Relaxed structures from a DFT study of Ge on Ta's site at the 1/2⟨111⟩ screw dislocation in Ta (Im-3m)

They can include metastable forms and reference structures, such as a clean host or a free molecule. Learned potentials proposed many of the starting structures, and made any amorphous part.

The defect in the dipole's cell (GeTa404), relaxed in PBEsol with the first 222 atoms held:
405
Lattice="20.1175 -20.9409 1.3583 20.1175 20.9409 -1.3583 0 0 8.5265" pbc="T T T"
Ta 20.804 17.443 -1.094
Ta 27.516 10.471 -0.531
Ta 15.443 8.143 -0.408
Ta 23.479 8.151 -0.363
Ta 15.443 12.799 -0.393
Ta 23.48 12.792 -0.355
Ta 19.458 5.823 -0.274
Ta 19.456 10.471 -0.34
Ta 23.482 3.508 -0.218
Ta 19.46 15.12 -0.248
Ta 19.476 1.164 -0.065
Ta 19.476 19.778 -0.01
Ta 10.098 3.543 0.249
Ta 4.705 -1.177 0.336
Ta 30.21 1.193 0.26
Ta 30.211 5.833 0.265
Ta 36.921 -1.159 0.41
Ta 11.452 -3.509 0.509
Ta 14.115 5.815 0.529
Ta 26.17 8.152 0.489
Ta 14.104 10.471 0.475
Ta 26.17 12.791 0.496
Ta 26.166 3.521 0.641
Ta 18.118 8.146 0.607
Ta 22.138 10.472 0.596
Ta 18.118 12.797 0.62
Ta 8.746 1.156 0.714
Ta 32.955 1.214 0.72
Ta 22.137 5.828 0.661
Ta 22.138 15.115 0.682
Ta 31.557 -5.825 0.795
Ta 18.129 3.491 0.756
Ta 18.13 17.451 0.797
Ta 7.401 -5.836 0.891
Ta 14.124 1.143 0.868
Ta 22.152 1.173 0.875
Ta 3.366 -3.504 1.169
Ta 35.57 -3.484 1.158
Ta 7.351 -1.213 1.179
Ta 31.56 -1.156 1.185
Ta 28.863 8.154 1.301
Ta 28.854 3.51 1.389
Ta 12.771 8.145 1.365
Ta 12.771 12.797 1.38
Ta 12.771 3.489 1.484
Ta 24.823 5.833 1.543
Ta 16.779 10.472 1.513
Ta 24.824 10.471 1.48
Ta 10.095 -5.832 1.634
Ta 30.208 -3.543 1.65
Ta 10.096 -1.192 1.639
Ta 16.785 5.818 1.579
Ta 20.797 8.15 1.568
Ta 20.796 12.794 1.581
Ta 16.786 15.125 1.607
Ta 24.825 15.109 1.56
Ta 20.803 3.499 1.711
Ta 20.804 17.443 1.748
Ta 16.803 1.158 1.829
Ta 24.821 1.179 1.782
Ta 34.231 -5.815 1.916
Ta 6.049 -3.521 2.023
Ta 31.567 3.509 1.977
Ta 12.84 -1.213 2.105
Ta 28.862 -1.151 2.151
Ta 11.442 5.825 2.249
Ta 2.035 -1.172 2.281
Ta 34.24 -1.143 2.297
Ta 27.516 10.471 2.311
Ta 27.517 5.838 2.362
Ta 15.443 8.143 2.435
Ta 15.443 12.799 2.449
Ta 23.479 8.151 2.48
Ta 19.456 10.471 2.502
Ta 23.48 12.792 2.488
Ta 11.444 1.152 2.59
Ta 27.466 1.213 2.636
Ta 15.453 3.483 2.594
Ta 23.482 3.508 2.624
Ta 19.458 5.823 2.568
Ta 19.46 15.12 2.594
Ta 8.746 -8.153 2.663
Ta 8.739 -3.509 2.764
Ta 19.476 1.164 2.777
Ta 19.476 19.778 2.833
Ta 32.885 -3.49 2.888
Ta 30.21 1.193 3.102
Ta 10.098 3.543 3.091
Ta 30.211 5.833 3.107
Ta 4.705 -1.177 3.178
Ta 36.921 -1.159 3.252
Ta 26.17 8.152 3.331
Ta 14.104 10.471 3.317
Ta 26.17 12.791 3.339
Ta 11.452 -3.509 3.352
Ta 14.115 5.815 3.371
Ta 18.118 8.146 3.449
Ta 22.138 10.472 3.438
Ta 26.166 3.521 3.483
Ta 22.137 5.828 3.503
Ta 18.118 12.796 3.462
Ta 22.138 15.115 3.524
Ta 31.557 -5.825 3.637
Ta 8.746 1.156 3.556
Ta 32.955 1.214 3.562
Ta 18.129 3.491 3.598
Ta 18.13 17.451 3.639
Ta 7.401 -5.836 3.733
Ta 14.124 1.143 3.71
Ta 22.152 1.173 3.717
Ta 3.366 -3.504 4.011
Ta 35.569 -3.484 4
Ta 7.351 -1.213 4.021
Ta 31.56 -1.156 4.027
Ta 28.863 8.154 4.143
Ta 28.854 3.51 4.232
Ta 12.771 8.145 4.207
Ta 12.771 12.797 4.222
Ta 12.771 3.489 4.326
Ta 24.824 10.471 4.322
Ta 16.785 5.818 4.422
Ta 24.823 5.833 4.386
Ta 20.797 8.15 4.41
Ta 16.779 10.472 4.355
Ta 20.796 12.794 4.423
Ta 16.786 15.125 4.449
Ta 24.825 15.109 4.402
Ta 10.095 -5.832 4.476
Ta 30.208 -3.543 4.492
Ta 10.096 -1.192 4.481
Ta 24.821 1.179 4.624
Ta 20.803 3.499 4.553
Ta 20.804 17.443 4.59
Ta 16.803 1.158 4.671
Ta 34.231 -5.815 4.759
Ta 31.567 3.509 4.819
Ta 6.049 -3.521 4.865
Ta 12.84 -1.213 4.947
Ta 28.862 -1.152 4.993
Ta 2.035 -1.172 5.123
Ta 34.24 -1.143 5.139
Ta 11.441 5.825 5.091
Ta 27.517 5.837 5.204
Ta 27.516 10.471 5.153
Ta 15.443 8.143 5.277
Ta 23.479 8.151 5.322
Ta 19.456 10.471 5.344
Ta 15.443 12.799 5.292
Ta 23.48 12.792 5.33
Ta 11.444 1.152 5.432
Ta 15.453 3.483 5.436
Ta 19.458 5.823 5.41
Ta 19.46 15.12 5.436
Ta 8.746 -8.153 5.505
Ta 27.466 1.213 5.478
Ta 23.482 3.508 5.466
Ta 8.739 -3.509 5.606
Ta 19.476 1.164 5.619
Ta 32.885 -3.489 5.73
Ta 19.476 19.778 5.675
Ta 30.21 1.193 5.944
Ta 10.098 3.543 5.934
Ta 30.211 5.833 5.949
Ta 4.705 -1.177 6.02
Ta 36.921 -1.159 6.094
Ta 11.452 -3.509 6.194
Ta 14.115 5.815 6.213
Ta 26.17 8.152 6.173
Ta 14.104 10.471 6.159
Ta 26.17 12.791 6.181
Ta 26.166 3.521 6.325
Ta 22.137 5.828 6.345
Ta 18.118 8.146 6.291
Ta 22.138 10.472 6.28
Ta 18.118 12.796 6.304
Ta 8.746 1.156 6.398
Ta 32.955 1.214 6.405
Ta 18.129 3.491 6.441
Ta 22.138 15.115 6.365
Ta 31.557 -5.825 6.479
Ta 18.13 17.451 6.481
Ta 7.401 -5.836 6.575
Ta 14.124 1.143 6.553
Ta 22.152 1.173 6.559
Ta 35.569 -3.484 6.842
Ta 3.366 -3.504 6.854
Ta 7.351 -1.213 6.863
Ta 31.56 -1.156 6.869
Ta 12.771 8.145 7.049
Ta 28.863 8.154 6.985
Ta 28.854 3.51 7.073
Ta 12.771 12.797 7.063
Ta 12.771 3.489 7.168
Ta 24.823 5.833 7.227
Ta 16.779 10.472 7.197
Ta 24.824 10.471 7.163
Ta 24.825 15.109 7.244
Ta 10.095 -5.832 7.318
Ta 30.208 -3.543 7.334
Ta 10.096 -1.192 7.323
Ta 16.785 5.818 7.263
Ta 20.797 8.15 7.252
Ta 20.796 12.794 7.264
Ta 16.786 15.125 7.291
Ta 20.803 3.499 7.395
Ta 16.803 1.158 7.513
Ta 24.821 1.179 7.466
Ta 34.231 -5.815 7.6
Ta 6.049 -3.521 7.707
Ta 31.567 3.509 7.661
Ta 12.839 -1.213 7.789
Ta 28.862 -1.152 7.835
Ta 11.442 5.825 7.933
Ta 2.035 -1.172 7.965
Ta 34.24 -1.143 7.981
Ta 27.517 5.838 8.046
Ta 8.746 -8.153 8.347
Ta 11.444 1.152 8.274
Ta 27.466 1.213 8.32
Ta 15.453 3.483 8.277
Ta 8.739 -3.509 8.448
Ta 32.885 -3.489 8.572
Ta 11.431 10.471 -0.602
Ta 34.257 3.521 -0.125
Ta 6.072 5.822 -0.014
Ta 15.485 -1.179 0.117
Ta 10.094 8.146 0.264
Ta 27.535 -3.489 0.416
Ta 27.527 -8.145 0.534
Ta 11.442 -8.153 0.599
Ta 4.734 3.489 0.743
Ta 18.155 -1.172 1.024
Ta 26.182 -1.142 1.031
Ta 32.907 5.838 1.008
Ta 22.173 -3.496 1.145
Ta 8.747 5.826 1.104
Ta 18.164 -15.117 1.209
Ta 18.166 -5.824 1.231
Ta 22.177 -12.786 1.273
Ta 18.178 -10.471 1.301
Ta 22.179 -8.155 1.288
Ta 14.141 -3.521 1.257
Ta 14.141 -12.791 1.404
Ta 26.204 -10.47 1.421
Ta 14.141 -8.15 1.412
Ta 26.189 -5.82 1.373
Ta 3.385 1.16 1.489
Ta 10.094 -10.47 1.63
Ta 30.211 -8.146 1.637
Ta 35.602 1.18 1.563
Ta 20.829 -19.774 1.907
Ta 7.42 3.49 1.854
Ta 20.829 -1.166 1.964
Ta 16.823 -17.436 2.085
Ta 20.846 -15.109 2.147
Ta 16.824 -3.507 2.116
Ta 24.851 -3.487 2.15
Ta 31.559 8.155 2.079
Ta 20.844 -10.471 2.246
Ta 20.849 -5.833 2.176
Ta 11.428 10.471 2.241
Ta 16.833 -12.782 2.256
Ta 24.848 -12.79 2.298
Ta 16.835 -8.161 2.266
Ta 24.848 -8.15 2.314
Ta 12.795 -10.47 2.43
Ta 12.79 -5.838 2.379
Ta 6.065 1.144 2.444
Ta 28.874 -10.471 2.5
Ta 28.862 -5.826 2.493
Ta 38.273 1.173 2.459
Ta 34.257 3.523 2.718
Ta 6.074 5.819 2.828
Ta 23.502 -1.157 2.912
Ta 19.501 -17.436 2.991
Ta 19.502 -3.505 3.029
Ta 15.486 -1.181 2.959
Ta 23.523 -15.13 3.131
Ta 10.094 8.145 3.105
Ta 15.485 -15.105 3.178
Ta 19.504 -12.799 3.151
Ta 23.514 -10.471 3.236
Ta 19.506 -8.146 3.167
Ta 15.487 -5.836 3.196
Ta 23.525 -5.811 3.159
Ta 15.476 -10.47 3.263
Ta 27.535 -3.489 3.258
Ta 27.53 -12.794 3.363
Ta 11.442 -8.154 3.441
Ta 27.529 -8.147 3.377
Ta 4.735 3.49 3.588
Ta 32.906 5.838 3.85
Ta 22.173 -17.446 3.946
Ta 18.156 -1.173 3.866
Ta 26.181 -1.143 3.873
Ta 8.748 5.826 3.948
Ta 22.174 -3.494 3.988
Ta 18.173 -15.103 4.061
Ta 22.188 -12.806 4.112
Ta 18.174 -10.471 4.143
Ta 22.19 -8.135 4.127
Ta 18.175 -5.84 4.083
Ta 14.142 -3.522 4.1
Ta 14.14 -12.789 4.246
Ta 26.19 -5.818 4.214
Ta 26.185 -10.471 4.271
Ta 14.14 -8.151 4.254
Ta 3.385 1.161 4.331
Ta 35.601 1.178 4.405
Ta 10.094 -10.47 4.471
Ta 30.211 -8.145 4.478
Ta 20.83 -19.775 4.749
Ta 7.421 3.492 4.696
Ta 20.829 -1.165 4.806
Ta 16.826 -17.432 4.924
Ta 31.561 8.153 4.92
Ta 20.845 -15.11 4.986
Ta 20.847 -5.831 5.015
Ta 16.827 -3.511 4.955
Ta 24.851 -3.487 4.995
Ta 16.835 -12.785 5.094
Ta 24.857 -12.795 5.136
Ge 20.882 -10.471 5.079
Ta 16.836 -8.157 5.104
Ta 11.429 10.471 5.084
Ta 24.857 -8.146 5.151
Ta 12.79 -5.837 5.221
Ta 12.795 -10.47 5.276
Ta 28.87 -10.471 5.338
Ta 28.863 -5.826 5.336
Ta 6.064 1.145 5.286
Ta 38.271 1.173 5.3
Ta 34.258 3.521 5.559
Ta 6.071 5.818 5.669
Ta 19.503 -17.438 5.833
Ta 15.485 -1.179 5.802
Ta 23.502 -1.158 5.754
Ta 19.505 -3.503 5.871
Ta 10.094 8.145 5.947
Ta 15.483 -15.104 6.019
Ta 23.513 -15.112 5.973
Ta 19.507 -12.792 6.002
Ta 19.509 -8.152 6.017
Ta 15.485 -5.837 6.037
Ta 23.514 -5.829 6.002
Ta 15.495 -10.47 6.1
Ta 23.541 -10.471 6.085
Ta 27.535 -3.49 6.1
Ta 27.532 -12.797 6.204
Ta 27.531 -8.144 6.218
Ta 11.444 -8.152 6.283
Ta 4.737 3.486 6.426
Ta 18.154 -1.173 6.708
Ta 26.181 -1.144 6.715
Ta 32.907 5.838 6.692
Ta 22.175 -17.445 6.786
Ta 22.176 -3.495 6.828
Ta 8.747 5.826 6.79
Ta 18.165 -15.119 6.9
Ta 18.166 -5.822 6.922
Ta 14.141 -3.52 6.941
Ta 22.185 -12.792 6.962
Ta 18.162 -10.471 6.994
Ta 22.188 -8.147 6.978
Ta 14.14 -12.787 7.088
Ta 26.211 -10.47 7.115
Ta 14.14 -8.154 7.095
Ta 26.187 -5.817 7.056
Ta 3.385 1.16 7.173
Ta 35.601 1.178 7.246
Ta 10.097 -10.47 7.313
Ta 30.211 -8.145 7.32
Ta 7.42 3.491 7.539
Ta 20.83 -19.775 7.592
Ta 20.829 -1.166 7.649
Ta 16.825 -17.432 7.77
Ta 20.843 -15.104 7.824
Ta 16.826 -3.511 7.801
Ta 24.853 -3.483 7.833
Ta 31.56 8.154 7.763
Ta 16.836 -12.788 7.933
Ta 20.847 -10.469 7.915
Ta 16.837 -8.154 7.942
Ta 20.845 -5.837 7.853
Ta 24.851 -12.79 7.974
Ta 24.852 -8.15 7.99
Ta 12.789 -10.47 8.116
Ta 12.791 -5.838 8.063
Ta 6.065 1.144 8.129
Ta 38.272 1.172 8.143
Ta 28.871 -10.471 8.183
Ta 28.862 -5.826 8.178
Ta 23.502 -1.158 8.596
Ta 19.505 -17.437 8.674
Ta 19.506 -3.504 8.712
Ta 23.521 -15.126 8.824
Ta 19.513 -12.78 8.843
Ta 15.484 -15.103 8.862
Ta 23.512 -10.47 8.923
Ta 19.512 -8.161 8.859
Ta 15.485 -5.839 8.88
Ta 23.522 -5.814 8.852
Ta 27.527 -12.796 9.046
Ta 15.476 -10.471 8.953
Ta 22.172 -17.443 9.629

The defect in the perfect supercell (GeTa215), relaxed in PBEsol with the first 36 atoms held:
216
Lattice="21.4369 0 -0.9474 12.0583 20.8855 0 0 0 8.5265" pbc="T T T"
Ta 8.039 9.283 0
Ta 12.058 11.603 0
Ta 24.117 13.924 0
Ta 20.097 16.244 0
Ta 10.719 9.283 0.947
Ta 6.699 11.603 0.947
Ta 18.757 13.924 0.947
Ta 22.777 16.244 0.947
Ta 9.379 6.962 1.895
Ta 9.379 11.603 1.895
Ta 21.437 13.924 1.895
Ta 21.437 18.565 1.895
Ta 8.039 9.283 2.842
Ta 12.058 11.603 2.842
Ta 24.117 13.924 2.842
Ta 20.097 16.244 2.842
Ta 10.719 9.283 3.79
Ta 6.699 11.603 3.79
Ta 18.757 13.924 3.79
Ta 22.777 16.244 3.79
Ta 9.379 6.962 4.737
Ta 9.379 11.603 4.737
Ta 21.437 13.924 4.737
Ta 21.437 18.565 4.737
Ta 8.039 9.283 5.684
Ta 12.058 11.603 5.684
Ta 24.117 13.924 5.684
Ta 20.097 16.244 5.684
Ta 10.719 9.283 6.632
Ta 6.699 11.603 6.632
Ta 18.757 13.924 6.632
Ta 22.777 16.244 6.632
Ta 9.379 6.962 7.579
Ta 9.379 11.603 7.579
Ta 21.437 13.924 7.579
Ta 21.437 18.565 7.579
Ta 8.039 0.001 -0.001
Ta 16.083 0.006 0
Ta 4.006 2.319 0.001
Ta 12.065 2.321 0.006
Ge 20.096 2.319 -0.001
Ta 8.038 4.641 -0.001
Ta 16.083 4.638 -0.001
Ta 4.018 6.958 0.001
Ta 12.058 6.962 0
Ta 20.098 6.952 -0.001
Ta 16.081 9.279 -0.005
Ta 24.115 9.279 0.004
Ta 20.098 11.599 -0.001
Ta 8.04 13.925 0
Ta 16.077 13.923 -0.001
Ta 12.057 16.248 0.001
Ta 28.138 16.248 -0.004
Ta 16.076 18.568 0
Ta 24.118 18.566 0
Ta 32.156 18.575 0
Ta 2.675 0.003 0.947
Ta 10.719 0.001 0.948
Ta 6.693 2.32 0.942
Ta 14.751 2.323 0.946
Ta 2.674 4.635 0.947
Ta 10.718 4.641 0.948
Ta 22.77 6.948 0.943
Ta 6.698 6.961 0.948
Ta 14.74 6.959 0.947
Ta 18.759 9.278 0.946
Ta 14.738 11.604 0.948
Ta 22.776 11.602 0.947
Ta 10.717 13.928 0.948
Ta 26.796 13.923 0.949
Ta 30.816 16.249 0.948
Ta 18.758 18.565 0.947
Ta 26.798 18.569 0.947
Ta 18.752 4.641 0.952
Ta 14.735 16.247 0.952
Ta 30.806 20.88 0.959
Ta 5.357 -0.001 1.893
Ta 13.402 0.002 1.896
Ta 21.433 -0.001 1.896
Ta 1.345 2.316 1.896
Ta 9.378 2.321 1.895
Ta 17.416 2.32 1.902
Ta 5.356 4.641 1.893
Ta 13.401 4.641 1.895
Ta 21.436 4.638 1.89
Ta 17.416 6.967 1.896
Ta 25.452 6.958 1.894
Ta 5.359 9.281 1.895
Ta 13.399 9.284 1.893
Ta 21.437 9.276 1.893
Ta 17.416 11.603 1.892
Ta 25.456 11.601 1.895
Ta 13.396 13.924 1.896
Ta 17.417 16.245 1.896
Ta 25.457 16.243 1.893
Ta 13.391 18.577 1.891
Ta 29.472 18.56 1.899
Ta 8.04 0 2.841
Ta 16.088 0.004 2.839
Ta 4.026 2.32 2.841
Ta 12.058 2.322 2.842
Ta 20.096 2.322 2.834
Ta 8.039 4.641 2.841
Ta 16.089 4.638 2.839
Ta 24.106 4.633 2.837
Ta 20.097 6.949 2.838
Ta 12.06 6.962 2.843
Ta 16.08 9.278 2.841
Ta 24.117 9.282 2.843
Ta 20.097 11.601 2.842
Ta 8.038 13.924 2.841
Ta 16.076 13.927 2.842
Ta 28.138 16.249 2.841
Ta 12.057 16.251 2.842
Ta 16.074 18.568 2.841
Ta 24.118 18.566 2.842
Ta 32.151 18.578 2.841
Ta 2.668 0.007 3.784
Ta 10.719 0.001 3.79
Ta 18.761 0.011 3.796
Ta 6.695 2.32 3.789
Ta 14.735 2.32 3.798
Ta 22.765 2.318 3.79
Ta 10.718 4.642 3.789
Ta 18.764 4.632 3.792
Ta 6.697 6.961 3.79
Ta 14.739 6.957 3.789
Ta 22.78 6.966 3.794
Ta 18.761 9.277 3.786
Ta 14.737 11.605 3.79
Ta 22.776 11.603 3.789
Ta 10.718 13.927 3.79
Ta 26.797 13.925 3.788
Ta 14.738 16.246 3.791
Ta 18.756 18.565 3.79
Ta 26.798 18.571 3.789
Ta 5.354 -0.001 4.735
Ta 13.405 0.001 4.739
Ta 21.431 0.01 4.733
Ta 9.379 2.321 4.737
Ta 17.429 2.323 4.736
Ta 5.353 4.641 4.734
Ta 13.404 4.642 4.738
Ta 21.433 4.63 4.729
Ta 17.417 6.966 4.729
Ta 5.359 9.282 4.737
Ta 13.398 9.283 4.737
Ta 21.436 9.277 4.737
Ta 17.419 11.601 4.736
Ta 25.456 11.602 4.738
Ta 13.397 13.926 4.738
Ta 9.38 16.25 4.737
Ta 17.418 16.244 4.737
Ta 25.457 16.245 4.737
Ta 13.399 18.561 4.745
Ta 29.473 18.561 4.732
Ta 8.04 0 5.685
Ta 16.089 0.008 5.689
Ta 4.023 2.322 5.675
Ta 12.062 2.322 5.684
Ta 20.099 2.319 5.691
Ta 8.039 4.641 5.684
Ta 16.089 4.635 5.689
Ta 24.106 4.638 5.687
Ta 20.102 6.949 5.685
Ta 4.018 6.957 5.684
Ta 12.06 6.962 5.684
Ta 16.078 9.28 5.683
Ta 24.115 9.278 5.685
Ta 20.098 11.6 5.684
Ta 8.039 13.925 5.684
Ta 16.078 13.921 5.684
Ta 12.055 16.25 5.687
Ta 28.136 16.245 5.683
Ta 16.077 18.57 5.685
Ta 24.119 18.566 5.683
Ta 32.156 18.578 5.688
Ta 2.669 0.004 6.634
Ta 10.718 0.001 6.632
Ta 18.759 0.004 6.636
Ta 6.7 2.32 6.631
Ta 14.731 2.322 6.632
Ta 10.717 4.642 6.632
Ta 18.761 4.643 6.629
Ta 6.698 6.961 6.632
Ta 14.742 6.959 6.633
Ta 22.781 6.967 6.627
Ta 18.759 9.276 6.631
Ta 14.739 11.6 6.632
Ta 22.778 11.603 6.633
Ta 10.719 13.927 6.632
Ta 26.797 13.926 6.632
Ta 14.736 16.249 6.633
Ta 30.816 16.251 6.634
Ta 18.756 18.565 6.631
Ta 26.801 18.569 6.632
Ta 5.357 0.001 7.578
Ta 13.402 0.001 7.581
Ta 1.342 2.322 7.57
Ta 9.379 2.321 7.579
Ta 17.412 2.325 7.576
Ta 5.355 4.639 7.578
Ta 13.401 4.643 7.581
Ta 21.447 4.645 7.567
Ta 17.425 6.95 7.582
Ta 5.359 9.284 7.58
Ta 13.399 9.282 7.578
Ta 21.437 9.278 7.578
Ta 17.419 11.602 7.578
Ta 25.457 11.604 7.578
Ta 13.399 13.924 7.581
Ta 17.417 16.243 7.58
Ta 25.457 16.246 7.579
Ta 13.4 18.56 7.577
Ta 29.483 18.579 7.583
Ta 0.006 -0.001 8.521
